Relaxed point defects in Ga27As26N (P1)

Each is one defect in a periodic cell, named by the atoms that it adds and removes. Nearby atoms may have rearranged, and its site needn't be the most stable one. Unless it was free, the lattice is the bulk crystal's, which may come from another functional.

Te in place of one As atom (As51Ga54N2Te, charge +1), loosely relaxed in HSE06:
108
Lattice="-13.7637 0.0011 0.0001 -5.7343 13.1321 0.0014 -1.1463 -5.314 -13.2642" pbc="T T T"
As -13.783 5.417 -12.87
As -6.869 5.442 -12.923
Ga -18.325 4.671 -12.767
Ga -11.469 4.671 -12.79
Ga -9.264 1.337 -12.425
As -4.546 2.249 -12.426
As -11.496 2.258 -12.405
Ga -16.017 1.423 -12.276
As -16.056 -0.953 -11.756
As -9.189 -0.982 -11.751
Ga -13.732 -1.75 -11.733
Ga -6.851 -1.748 -11.74
As -13.769 -4.174 -11.426
As -6.901 -4.168 -11.421
Ga -17.191 8.211 -11.305
Ga -10.321 8.237 -11.313
As -17.182 5.779 -10.919
As -10.348 5.805 -10.93
Ga -14.924 4.885 -10.762
Ga -8.038 5.136 -10.826
As -14.943 2.452 -10.353
Te -8.062 2.483 -10.359
Ga -12.633 1.711 -10.306
Ga -5.55 1.662 -10.303
As -12.637 -0.665 -9.822
As -5.744 -0.691 -9.817
Ga -10.223 -1.309 -9.487
Ga -3.304 -1.313 -9.502
As -16.039 9.335 -9.433
As -9.154 9.336 -9.436
Ga -13.776 8.426 -9.322
Ga -6.883 8.453 -9.321
As -13.743 6 -8.959
As -6.844 6.03 -8.939
Ga -18.3 5.195 -8.843
Ga -11.433 5.195 -8.828
As -11.451 2.752 -8.441
As -4.51 2.763 -8.424
Ga -16.053 1.66 -8.266
Ga -9.295 1.615 -8.099
N -2.32 -0.371 -7.976
Ga -14.138 -1.034 -7.871
Ga -7.259 -1.046 -7.858
N -9.229 -0.397 -7.946
As -19.57 9.646 -7.511
As -12.695 9.632 -7.515
Ga -17.255 8.794 -7.397
Ga -10.37 8.805 -7.4
As -17.226 6.366 -7.01
As -10.353 6.374 -7.01
Ga -14.948 5.488 -6.905
Ga -8.086 5.493 -6.911
As -14.959 3.05 -6.517
As -8.074 3.049 -6.501
Ga -12.647 2.335 -6.35
Ga -5.753 2.32 -6.366
Ga -10.232 -0.833 -6.211
Ga -3.325 -0.796 -6.246
As -12.641 -0.084 -6.13
As -5.755 -0.093 -6.131
As -16.055 9.91 -5.603
As -9.17 9.936 -5.618
Ga -13.796 9.017 -5.436
Ga -6.921 9.02 -5.445
As -13.793 6.601 -5.054
As -6.909 6.599 -5.072
Ga -4.601 5.841 -4.919
Ga -11.484 5.85 -4.912
As -11.467 3.446 -4.527
As -4.594 3.436 -4.529
Ga -16.056 2.633 -4.382
Ga -9.174 2.629 -4.361
As -9.175 0.2 -4.198
As -2.295 0.207 -4.204
Ga -13.741 -0.577 -3.995
Ga -6.854 -0.58 -3.99
As -12.639 10.142 -3.597
As -5.759 10.142 -3.603
Ga -17.212 9.399 -3.489
Ga -10.324 9.409 -3.504
As -17.217 6.979 -3.094
As -10.329 6.989 -3.094
Ga -14.934 6.142 -2.952
Ga -8.05 6.138 -2.976
As -14.919 3.745 -2.519
As -8.034 3.746 -2.508
Ga -5.735 2.938 -2.432
Ga -12.616 2.951 -2.436
Ga -10.32 -0.281 -2.06
Ga -3.436 -0.271 -2.063
As -12.618 0.53 -2.129
As -5.741 0.517 -2.112
As -16.059 10.456 -1.62
As -9.181 10.465 -1.625
Ga -13.76 9.659 -1.487
Ga -6.893 9.663 -1.502
As -6.878 7.249 -1.146
As -13.775 7.252 -1.121
Ga -11.48 6.468 -1.001
Ga -4.577 6.454 -0.99
As -4.582 4.05 -0.582
As -11.466 4.056 -0.582
Ga -9.178 3.229 -0.397
Ga -2.281 3.253 -0.393
As -9.179 0.809 -0.17
As -2.295 0.827 -0.173
Ga -13.754 0.046 -0.025
Ga -6.88 0.013 -0.004

Te in place of one As atom (As51Ga54N2Te, atomic moments summing to 0.6 μB), relaxed in HSE06:
108
Lattice="-13.7637 0.0011 0.0001 -5.7343 13.1321 0.0014 -1.1463 -5.314 -13.2642" pbc="T T T"
Ga -8.033 -5.298 -13.255
As -13.781 5.415 -12.864
As -6.868 5.452 -12.928
Ga -18.329 4.661 -12.766
Ga -11.467 4.667 -12.782
Ga -9.264 1.333 -12.403
As -4.561 2.241 -12.41
As -11.502 2.253 -12.393
Ga -16.027 1.419 -12.271
As -16.056 -0.959 -11.765
Ga -13.733 -1.748 -11.736
Ga -6.854 -1.744 -11.725
As -9.199 -0.993 -11.749
As -13.77 -4.174 -11.419
As -6.906 -4.165 -11.408
Ga -17.197 8.197 -11.292
Ga -10.325 8.238 -11.303
As -17.19 5.764 -10.917
As -10.349 5.805 -10.922
Ga -14.928 4.883 -10.756
Ga -8.033 5.127 -10.83
As -14.945 2.451 -10.352
Ga -12.634 1.705 -10.286
Ga -5.568 1.652 -10.285
Te -8.073 2.501 -10.349
As -12.643 -0.678 -9.825
As -5.733 -0.704 -9.799
Ga -10.23 -1.318 -9.478
Ga -3.304 -1.303 -9.507
As -16.058 9.332 -9.438
As -9.154 9.339 -9.432
Ga -13.79 8.44 -9.307
Ga -6.885 8.453 -9.314
As -13.759 6.017 -8.955
As -6.845 6.029 -8.935
Ga -18.302 5.192 -8.833
Ga -11.451 5.202 -8.821
As -11.451 2.777 -8.442
As -4.512 2.759 -8.414
Ga -16.055 1.661 -8.264
Ga -9.309 1.581 -8.083
N -2.319 -0.368 -7.973
Ga -7.283 -1.057 -7.861
Ga -14.138 -1.03 -7.868
N -9.24 -0.432 -7.934
As -19.569 9.649 -7.506
As -12.671 9.623 -7.508
Ga -17.251 8.801 -7.388
Ga -10.364 8.788 -7.392
As -17.232 6.37 -6.999
As -10.341 6.364 -7.004
Ga -14.954 5.488 -6.902
Ga -8.074 5.483 -6.898
As -14.959 3.049 -6.516
As -8.069 3.058 -6.509
Ga -12.647 2.326 -6.361
Ga -5.763 2.301 -6.361
Ga -10.243 -0.837 -6.206
Ga -3.329 -0.79 -6.241
As -12.654 -0.095 -6.112
As -5.746 -0.112 -6.135
As -16.067 9.906 -5.577
As -9.172 9.937 -5.611
Ga -13.799 9.02 -5.441
Ga -6.92 9.032 -5.438
As -13.795 6.602 -5.052
As -6.908 6.614 -5.064
Ga -11.485 5.841 -4.914
Ga -4.608 5.834 -4.911
As -11.469 3.435 -4.531
As -4.6 3.427 -4.528
Ga -9.17 2.62 -4.377
Ga -2.297 2.631 -4.382
As -9.187 0.192 -4.18
As -2.307 0.207 -4.188
Ga -13.754 -0.565 -3.984
Ga -6.86 -0.579 -3.998
As -12.642 10.143 -3.596
As -5.758 10.149 -3.594
Ga -17.214 9.387 -3.475
Ga -10.327 9.409 -3.5
As -17.216 6.966 -3.085
As -10.325 6.985 -3.098
Ga -8.045 6.135 -2.969
Ga -14.929 6.137 -2.947
As -14.921 3.739 -2.518
As -8.039 3.739 -2.521
Ga -5.742 2.933 -2.431
Ga -12.614 2.951 -2.437
Ga -3.448 -0.264 -2.052
As -12.611 0.533 -2.123
As -5.757 0.512 -2.107
Ga -10.309 -0.273 -2.043
As -16.057 10.458 -1.613
As -9.184 10.468 -1.62
Ga -13.759 9.656 -1.483
Ga -6.895 9.661 -1.497
As -13.771 7.248 -1.112
As -6.882 7.246 -1.132
Ga -4.581 6.446 -0.983
Ga -11.474 6.468 -1
As -4.594 4.043 -0.578
As -11.464 4.057 -0.584
Ga -9.17 3.24 -0.402
Ga -2.291 3.255 -0.395
As -9.182 0.817 -0.15
As -2.3 0.83 -0.164
Ga -13.753 0.056 -0.025

Te in place of one As atom (As51Ga54N2Te, charge -1), loosely relaxed in HSE06:
108
Lattice="-13.7637 0.0011 0.0001 -5.7343 13.1321 0.0014 -1.1463 -5.314 -13.2642" pbc="T T T"
Ga -8.038 -5.295 -13.255
As -13.779 5.415 -12.865
As -6.874 5.45 -12.914
Ga -18.339 4.648 -12.773
Ga -11.463 4.664 -12.777
Ga -9.222 1.384 -12.353
As -11.492 2.248 -12.398
As -4.574 2.235 -12.413
Ga -16.038 1.42 -12.273
Ga -6.84 -1.743 -11.755
As -16.027 -0.96 -11.77
As -9.174 -0.974 -11.793
Ga -13.694 -1.732 -11.713
As -13.764 -4.165 -11.418
As -6.897 -4.164 -11.415
Ga -17.202 8.176 -11.278
Ga -10.314 8.238 -11.307
As -17.196 5.747 -10.922
As -10.332 5.811 -10.93
Ga -14.929 4.875 -10.759
Ga -8.034 5.046 -10.82
As -14.947 2.441 -10.361
Ga -12.628 1.715 -10.285
Ga -5.647 1.69 -10.303
Te -8.148 2.473 -10.224
As -5.704 -0.688 -9.852
As -12.595 -0.671 -9.797
Ga -10.142 -1.381 -9.535
Ga -3.3 -1.301 -9.526
As -16.064 9.299 -9.438
As -9.145 9.341 -9.433
Ga -13.791 8.437 -9.315
Ga -6.878 8.447 -9.319
As -13.773 6.024 -8.961
As -6.854 6.027 -8.948
Ga -18.312 5.196 -8.83
Ga -11.471 5.216 -8.846
As -11.451 2.817 -8.483
As -4.532 2.759 -8.432
Ga -16.076 1.668 -8.274
N -9.113 -0.608 -8.066
N -2.343 -0.365 -7.987
Ga -7.231 -1.137 -7.949
Ga -14.158 -1.027 -7.861
Ga -9.616 1.376 -7.541
As -19.569 9.649 -7.512
As -12.644 9.581 -7.509
Ga -17.239 8.831 -7.363
Ga -10.341 8.764 -7.389
As -10.332 6.349 -7.015
As -17.236 6.389 -7.001
Ga -14.966 5.491 -6.902
Ga -8.051 5.489 -6.887
As -14.981 3.054 -6.518
As -8.058 3.082 -6.525
Ga -12.661 2.32 -6.416
Ga -5.776 2.31 -6.373
Ga -3.36 -0.784 -6.252
Ga -10.232 -0.649 -6.237
As -5.783 -0.116 -6.159
As -12.722 -0.104 -6.103
As -9.168 9.943 -5.613
As -16.052 10.011 -5.601
Ga -13.819 9.036 -5.447
Ga -6.911 9.048 -5.433
As -13.794 6.61 -5.062
As -6.906 6.636 -5.053
Ga -11.484 5.82 -4.928
Ga -4.609 5.843 -4.914
As -11.456 3.408 -4.564
As -4.604 3.434 -4.536
Ga -9.133 2.614 -4.385
Ga -2.306 2.639 -4.381
As -2.352 0.216 -4.183
As -9.173 0.188 -4.104
Ga -13.801 -0.553 -3.986
Ga -6.862 -0.578 -3.987
As -12.638 10.141 -3.599
As -5.751 10.162 -3.594
Ga -17.192 9.422 -3.512
Ga -10.325 9.405 -3.502
As -17.207 6.992 -3.103
As -10.325 6.978 -3.111
Ga -14.925 6.144 -2.956
Ga -8.041 6.144 -2.957
Ga -12.594 2.943 -2.458
As -14.903 3.743 -2.528
As -8.035 3.748 -2.517
Ga -5.738 2.94 -2.437
As -12.612 0.523 -2.125
As -5.757 0.519 -2.102
Ga -10.295 -0.273 -2
Ga -3.459 -0.262 -2.041
As -16.057 10.453 -1.609
As -9.183 10.466 -1.621
Ga -13.757 9.657 -1.485
Ga -6.885 9.668 -1.498
As -13.768 7.247 -1.112
As -6.881 7.259 -1.121
Ga -11.464 6.469 -1.004
Ga -4.579 6.463 -1.002
As -11.46 4.056 -0.589
As -4.568 4.053 -0.599
Ga -9.163 3.25 -0.409
Ga -2.266 3.258 -0.403
As -2.29 0.834 -0.167
As -9.185 0.829 -0.116
Ga -13.745 0.054 -0.02

Ge in place of one Ga atom (As52Ga53GeN2, charge -1), loosely relaxed in r2SCAN:
108
Lattice="-13.7637 0.0011 0.0001 -5.7343 13.1321 0.0014 -1.1463 -5.314 -13.2642" pbc="T T T"
Ga -8.032 -5.289 -13.262
As -13.779 5.425 -12.866
As -6.879 5.48 -12.913
Ga -18.359 4.642 -12.78
Ga -11.459 4.688 -12.764
As -4.598 2.233 -12.371
As -11.461 2.276 -12.374
Ga -16.052 1.441 -12.255
Ga -9.158 1.473 -12.22
As -16.053 -0.939 -11.752
Ga -13.715 -1.718 -11.716
Ga -6.867 -1.737 -11.718
As -9.186 -0.928 -11.718
As -13.762 -4.155 -11.432
As -6.907 -4.163 -11.409
Ga -17.21 8.142 -11.337
Ga -10.32 8.242 -11.31
As -17.207 5.73 -10.934
As -10.316 5.827 -10.925
Ga -14.933 4.887 -10.76
Ga -8.027 5.004 -10.815
As -14.934 2.459 -10.351
As -8.054 2.626 -10.389
Ga -5.791 1.749 -10.282
Ga -12.601 1.751 -10.27
As -5.786 -0.653 -9.806
As -12.601 -0.649 -9.813
Ga -10.206 -1.459 -9.472
Ga -3.349 -1.279 -9.508
As -16.091 9.238 -9.471
As -3.421 -3.774 -9.44
Ga -13.803 8.431 -9.317
Ga -6.882 8.467 -9.329
As -13.774 6.028 -8.958
As -6.853 6.052 -8.959
Ga -18.324 5.192 -8.834
Ga -11.464 5.272 -8.842
As -11.423 2.886 -8.463
As -4.545 2.759 -8.446
Ga -16.08 1.683 -8.278
Ge -9.168 1.684 -8.278
N -2.331 -0.354 -7.979
Ga -7.283 -1.191 -7.855
Ga -14.132 -1.008 -7.878
N -9.214 -0.929 -7.895
As -12.643 9.541 -7.494
As -19.566 9.663 -7.511
Ga -17.255 8.776 -7.386
Ga -10.329 8.78 -7.383
As -17.239 6.353 -6.995
As -10.325 6.383 -6.997
Ga -14.952 5.489 -6.897
Ga -8.027 5.588 -6.875
As -14.942 3.049 -6.53
As -8.048 3.203 -6.527
Ga -12.605 2.344 -6.397
Ga -5.788 2.337 -6.386
Ga -10.206 -0.968 -6.232
Ga -3.353 -0.773 -6.248
As -5.786 -0.095 -6.152
As -12.602 -0.088 -6.141
As -9.162 9.956 -5.602
As -16.079 9.825 -5.537
Ga -13.796 8.997 -5.425
Ga -6.895 9.084 -5.417
As -13.79 6.588 -5.041
As -6.888 6.681 -5.021
Ga -11.472 5.846 -4.914
Ga -4.607 5.839 -4.9
As -11.453 3.441 -4.535
As -4.598 3.425 -4.535
Ga -9.143 2.65 -4.422
Ga -16.047 2.651 -4.389
As -9.178 0.204 -4.245
As -2.289 0.223 -4.208
Ga -6.859 -0.572 -4.001
Ga -13.717 -0.533 -4.005
As -12.637 10.147 -3.591
As -5.739 10.188 -3.574
Ga -10.318 9.418 -3.492
Ga -17.219 9.361 -3.441
As -17.212 6.951 -3.064
As -10.318 6.993 -3.096
Ga -14.918 6.143 -2.929
Ga -8.034 6.156 -2.931
As -14.911 3.747 -2.508
As -8.036 3.747 -2.514
Ga -5.735 2.943 -2.429
Ga -12.596 2.976 -2.436
Ga -10.293 -0.255 -2.087
Ga -3.431 -0.258 -2.064
As -5.744 0.518 -2.113
As -12.596 0.562 -2.132
As -16.055 10.474 -1.608
As -9.176 10.48 -1.615
Ga -13.761 9.662 -1.478
Ga -6.881 9.67 -1.48
As -13.764 7.255 -1.091
As -6.887 7.255 -1.079
Ga -11.448 6.504 -0.976
Ga -4.589 6.46 -0.964
As -11.46 4.09 -0.576
As -4.596 4.055 -0.57
Ga -9.159 3.284 -0.371
Ga -2.289 3.275 -0.386
As -9.178 0.841 -0.176
As -2.295 0.851 -0.176
Ga -13.749 0.07 -0.036

Ge in place of one Ga atom (As130Ga134GeN5, charge +1), relaxed in r2SCAN:
270
Lattice="-6.8831 -7.817 13.2629 -12.6162 13.1326 0.0014 -14.9099 -5.3128 -13.2642" pbc="T T T"
As -13.772 -4.173 -11.417
As -24.076 5.765 -10.919
Ga -21.807 4.892 -10.765
As -21.839 2.461 -10.36
Ga -19.514 1.722 -10.312
As -19.512 -0.659 -9.826
Ga -17.084 -1.304 -9.514
As -17.187 -3.792 -9.436
Ga -14.923 -4.698 -9.319
As -27.507 6.01 -8.951
As -20.626 6.002 -8.957
Ga -25.199 5.19 -8.833
As -25.19 2.753 -8.458
As -18.311 2.75 -8.454
Ga -22.961 1.665 -8.281
Ga -16.078 1.663 -8.289
N -22.971 -0.368 -7.981
N -16.089 -0.37 -7.984
Ga -21.018 -1.037 -7.879
Ga -14.138 -1.04 -7.885
As -20.72 -3.489 -7.509
As -13.835 -3.494 -7.513
Ga -18.398 -4.33 -7.395
Ga -11.512 -4.337 -7.4
As -18.382 -6.758 -7.007
As -24.111 6.37 -7.008
As -17.231 6.373 -7.01
Ga -16.101 -7.636 -6.903
Ga -21.83 5.489 -6.907
As -28.728 3.056 -6.529
As -21.845 3.051 -6.533
As -14.965 3.052 -6.535
Ga -26.41 2.333 -6.373
Ga -19.524 2.333 -6.376
Ga -12.648 2.322 -6.389
Ga -17.093 -0.799 -6.252
Ga -10.21 -0.8 -6.254
Ga -23.975 -0.791 -6.245
As -26.405 -0.086 -6.13
As -19.519 -0.086 -6.132
As -12.637 -0.091 -6.134
As -24.084 -3.191 -5.613
As -17.197 -3.197 -5.61
As -10.313 -3.199 -5.615
Ga -21.83 -4.103 -5.435
Ga -14.943 -4.108 -5.438
Ga -20.674 9.021 -5.439
As -21.823 -6.519 -5.055
As -14.94 -6.522 -5.053
As -20.668 6.606 -5.054
Ga -19.512 -7.286 -4.913
Ga -25.246 5.848 -4.914
Ga -18.356 5.842 -4.915
As -19.506 -9.695 -4.53
As -25.24 3.44 -4.534
As -18.357 3.436 -4.529
As -11.47 3.424 -4.542
Ga -29.818 2.64 -4.389
Ga -22.936 2.639 -4.393
Ga -16.057 2.629 -4.401
Ga -9.162 2.625 -4.402
As -29.823 0.214 -4.201
As -22.94 0.215 -4.205
As -16.062 0.209 -4.206
As -9.177 0.206 -4.205
Ga -27.503 -0.574 -3.99
Ga -20.621 -0.578 -3.995
Ga -13.741 -0.575 -3.998
Ga -6.855 -0.58 -3.997
As -27.547 -2.982 -3.593
As -20.668 -2.984 -3.592
As -13.784 -2.982 -3.591
As -6.902 -2.988 -3.592
Ga -25.229 -3.721 -3.498
Ga -18.35 -3.723 -3.497
Ga -11.466 -3.72 -3.5
Ga -17.199 9.415 -3.5
As -18.355 -6.144 -3.095
As -24.085 6.99 -3.097
As -17.196 6.993 -3.091
Ga -14.922 6.123 -2.97
Ga -22.95 -6.985 -2.948
Ga -16.073 -6.985 -2.947
Ga -21.803 6.146 -2.948
Ga -12.628 2.937 -2.461
As -28.685 3.747 -2.519
As -21.802 3.746 -2.52
As -14.926 3.737 -2.518
As -8.027 3.732 -2.526
Ga -20.644 -10.186 -2.43
Ga -26.381 2.945 -2.433
Ga -19.501 2.94 -2.433
Ga -30.96 -0.261 -2.059
Ga -24.076 -0.276 -2.062
Ga -17.2 -0.276 -2.062
Ga -10.314 -0.276 -2.063
Ga -3.428 -0.274 -2.059
As -26.385 0.522 -2.112
As -19.507 0.519 -2.113
As -12.621 0.522 -2.108
As -5.741 0.512 -2.112
As -24.089 -2.668 -1.617
As -17.209 -2.666 -1.614
As -10.324 -2.667 -1.617
As -16.054 10.458 -1.612
Ga -28.662 -3.464 -1.48
Ga -21.791 -3.474 -1.481
Ga -14.911 -3.476 -1.481
Ga -8.025 -3.48 -1.482
Ga -13.744 9.682 -1.482
As -21.799 -5.881 -1.104
As -14.915 -5.883 -1.104
As -20.648 7.247 -1.101
As -13.774 7.249 -1.1
Ga -26.356 -6.655 -0.985
Ga -19.489 -6.651 -0.986
Ga -12.605 -6.65 -0.989
Ga -18.341 6.477 -0.989
Ge -11.461 6.471 -0.982
As -19.494 -9.067 -0.584
As -25.228 4.067 -0.586
As -18.351 4.065 -0.584
As -11.462 4.051 -0.579
Ga -24.074 -9.877 -0.398
Ga -17.197 -9.878 -0.398
Ga -22.933 3.25 -0.398
Ga -16.062 3.245 -0.394
Ga -9.129 3.254 -0.394
As -29.818 0.827 -0.167
As -22.936 0.823 -0.171
As -16.057 0.823 -0.166
As -9.183 0.83 -0.167
As -2.296 0.828 -0.166
Ga -21.791 -13.104 -0.001
Ga -27.52 0.017 -0.002
Ga -20.639 0.011 -0.001
Ga -13.761 0.012 0
Ga -6.877 0.017 0.001
As -27.539 -2.399 0.396
As -20.661 -2.403 0.394
As -13.775 -2.403 0.394
As -6.899 -2.401 0.392
As -12.638 10.739 0.407
Ga -25.224 -3.156 0.494
Ga -18.348 -3.157 0.496
Ga -11.46 -3.159 0.493
Ga -17.198 9.977 0.497
Ga -10.325 10 0.481
As -25.224 -5.567 0.876
As -18.341 -5.568 0.872
As -11.457 -5.569 0.872
As -17.19 7.565 0.867
As -10.313 7.563 0.878
Ga -22.925 -6.385 0.999
Ga -16.045 -6.387 0.998
Ga -21.777 6.738 1.002
Ga -14.901 6.732 1.031
Ga -7.991 6.726 0.987
Ga -20.613 -9.565 1.527
As -22.94 -8.766 1.504
As -16.06 -8.767 1.502
Ga -26.349 3.569 1.526
Ga -19.467 3.564 1.531
Ga -5.687 3.559 1.533
As -21.794 4.359 1.505
As -14.923 4.356 1.512
As -8.02 4.358 1.513
Ga -12.602 3.573 1.562
As -26.386 1.143 1.843
As -19.506 1.14 1.846
As -12.623 1.145 1.842
As -5.745 1.138 1.851
Ga -30.957 0.386 1.954
Ga -24.071 0.387 1.953
Ga -17.194 0.385 1.959
Ga -10.309 0.387 1.962
Ga -3.428 0.388 1.961
As -24.073 -2.041 2.344
As -17.192 -2.043 2.348
As -10.31 -2.042 2.343
As -3.436 -2.042 2.347
Ga -21.81 -2.929 2.499
Ga -14.928 -2.928 2.5
Ga -8.046 -2.926 2.5
Ga -13.79 10.215 2.517
As -21.825 -5.358 2.906
As -14.944 -5.36 2.905
As -8.061 -5.358 2.904
As -13.809 7.78 2.923
Ga -19.51 -6.095 2.95
Ga -12.627 -6.092 2.952
Ga -18.359 7.04 2.957
Ga -11.508 7.023 2.977
As -19.514 -8.477 3.432
As -12.633 -8.474 3.43
As -11.483 4.649 3.449
As -18.368 4.658 3.436
Ga -17.09 -9.123 3.748
As -29.801 1.516 3.823
As -22.92 1.521 3.822
As -16.042 1.522 3.828
As -9.158 1.517 3.829
Ga -22.825 4.013 3.752
Ga -15.95 4.01 3.768
Ga -9.052 4.001 3.761
Ga -27.535 0.608 3.939
Ga -20.657 0.609 3.941
Ga -13.778 0.613 3.946
Ga -6.891 0.611 3.951
As -20.626 -1.813 4.306
As -13.744 -1.811 4.305
As -6.869 -1.813 4.309
Ga -25.197 -2.631 4.425
Ga -18.315 -2.634 4.429
Ga -11.43 -2.632 4.427
Ga -4.555 -2.629 4.433
As -18.307 -5.069 4.809
As -11.426 -5.067 4.812
As -17.164 8.068 4.818
Ga -16.078 -6.155 4.975
Ga -9.196 -6.149 4.98
Ga -14.942 6.98 4.999
N -16.091 -8.189 5.276
N -21.826 4.948 5.28
N -14.948 4.944 5.293
Ga -14.14 -8.857 5.376
Ga -19.876 4.281 5.383
Ga -12.999 4.274 5.397
As -26.454 1.82 5.747
As -19.572 1.825 5.747
As -12.696 1.821 5.755
Ga -24.132 0.98 5.859
Ga -17.254 0.982 5.868
Ga -10.372 0.982 5.87
Ga -21.84 -2.33 6.347
As -17.231 -1.443 6.264
As -10.358 -1.445 6.258
Ga -14.952 -2.326 6.356
Ga -8.074 -2.323 6.362
As -14.959 -4.765 6.725
As -8.081 -4.764 6.732
Ga -12.638 -5.492 6.887
Ga -18.377 7.646 6.895
Ga -22.83 4.52 7.012
Ga -15.955 4.523 7.027
As -12.641 -7.91 7.127
As -18.38 5.226 7.134
As -22.937 2.118 7.647
As -16.057 2.112 7.658
Ga -20.685 1.21 7.815
Ga -13.801 1.21 7.833
As -20.679 -1.207 8.2
As -13.802 -1.207 8.211
Ga -18.385 -1.995 8.34
Ga -11.482 -1.977 8.355
As -11.475 -4.385 8.73
Ga -9.167 -5.181 8.871
As -9.182 -7.607 9.057
Ga -19.478 4.748 9.273
As -19.525 2.333 9.664
Ga -17.208 1.623 9.779
As -17.202 -0.835 10.169
As -10.325 -0.829 10.168
Ga -14.896 -1.688 10.332
As -8.037 -4.072 10.745
Ga -12.6 -4.884 10.832
As -18.359 5.835 11.154
As -16.052 2.655 11.65
As -13.757 -0.561 12.159
As -11.463 -3.755 12.681

Ge in place of one Ga atom (As52Ga53GeN2, charge +1), relaxed in HSE06:
108
Lattice="-13.7637 0.0011 0.0001 -5.7343 13.1321 0.0014 -1.1463 -5.314 -13.2642" pbc="T T T"
As -13.783 5.434 -12.86
As -6.889 5.426 -12.864
Ga -18.339 4.674 -12.765
Ga -11.473 4.693 -12.782
As -11.461 2.252 -12.397
As -4.567 2.258 -12.399
Ga -9.14 1.421 -12.277
Ga -16.044 1.424 -12.237
As -16.069 -0.952 -11.754
As -9.175 -0.948 -11.753
Ga -13.748 -1.732 -11.706
Ga -6.844 -1.745 -11.729
As -13.768 -4.161 -11.427
As -6.892 -4.167 -11.42
Ga -17.191 8.219 -11.302
Ga -10.316 8.208 -11.304
As -17.194 5.789 -10.915
As -10.313 5.772 -10.916
Ga -14.936 4.904 -10.753
Ga -8.048 4.897 -10.763
As -8.064 2.463 -10.363
Ga -12.649 1.721 -10.294
Ga -5.742 1.728 -10.314
As -14.951 2.469 -10.346
As -12.631 -0.655 -9.818
As -5.75 -0.654 -9.827
Ga -10.202 -1.298 -9.501
Ga -3.33 -1.3 -9.496
As -16.04 9.347 -9.435
As -9.162 9.342 -9.436
Ga -13.777 8.437 -9.322
Ga -6.896 8.441 -9.325
As -13.747 6.013 -8.951
As -6.867 6.015 -8.959
Ga -18.322 5.196 -8.835
Ga -11.438 5.198 -8.828
As -11.416 2.759 -8.464
As -4.546 2.758 -8.455
Ga -16.089 1.666 -8.271
Ga -9.191 1.669 -8.284
N -9.205 -0.361 -7.983
N -2.329 -0.366 -7.976
Ga -14.148 -1.033 -7.871
Ga -7.258 -1.027 -7.881
As -19.58 9.644 -7.514
As -12.694 9.647 -7.518
Ga -17.256 8.81 -7.397
Ga -10.375 8.809 -7.395
As -17.24 6.379 -7.009
As -10.344 6.38 -6.999
Ga -14.965 5.496 -6.909
Ga -8.066 5.5 -6.904
As -14.966 3.056 -6.531
As -8.08 3.059 -6.536
Ga -12.647 2.338 -6.394
Ga -5.759 2.343 -6.379
Ga -10.213 -0.785 -6.251
Ga -3.335 -0.788 -6.242
As -12.638 -0.078 -6.138
As -5.756 -0.077 -6.138
As -16.053 9.947 -5.616
As -9.173 9.936 -5.606
Ga -13.803 9.034 -5.446
Ga -6.916 9.035 -5.433
As -13.797 6.615 -5.06
As -6.916 6.617 -5.044
Ga -11.503 5.835 -4.923
Ga -4.599 5.854 -4.908
As -11.475 3.436 -4.544
As -4.594 3.446 -4.534
Ga -16.058 2.64 -4.393
Ga -9.168 2.64 -4.397
As -9.173 0.217 -4.21
As -2.29 0.214 -4.205
Ga -13.732 -0.562 -3.996
Ga -6.852 -0.56 -4
As -12.643 10.158 -3.601
As -5.749 10.157 -3.592
Ga -17.197 9.422 -3.497
Ga -10.329 9.445 -3.484
As -17.205 6.999 -3.085
As -10.332 6.989 -3.084
Ga -14.927 6.134 -2.966
Ga -8.023 6.138 -2.928
Ga -12.628 2.946 -2.461
As -14.923 3.745 -2.518
As -8.028 3.742 -2.526
Ga -5.721 2.944 -2.432
Ga -10.307 -0.269 -2.067
Ga -3.433 -0.261 -2.063
As -12.615 0.526 -2.109
As -5.741 0.523 -2.113
As -16.052 10.465 -1.613
As -9.168 10.474 -1.612
Ga -13.743 9.694 -1.484
Ga -6.868 9.675 -1.48
As -13.767 7.258 -1.104
As -6.877 7.265 -1.106
Ge -11.466 6.479 -0.979
Ga -4.571 6.475 -0.98
As -11.466 4.067 -0.584
As -4.58 4.061 -0.58
Ga -2.289 3.249 -0.39
Ga -9.138 3.268 -0.396
As -9.188 0.841 -0.171
As -2.296 0.824 -0.166
Ga -13.761 0.024 -0.002
Ga -6.886 0.036 -0.002
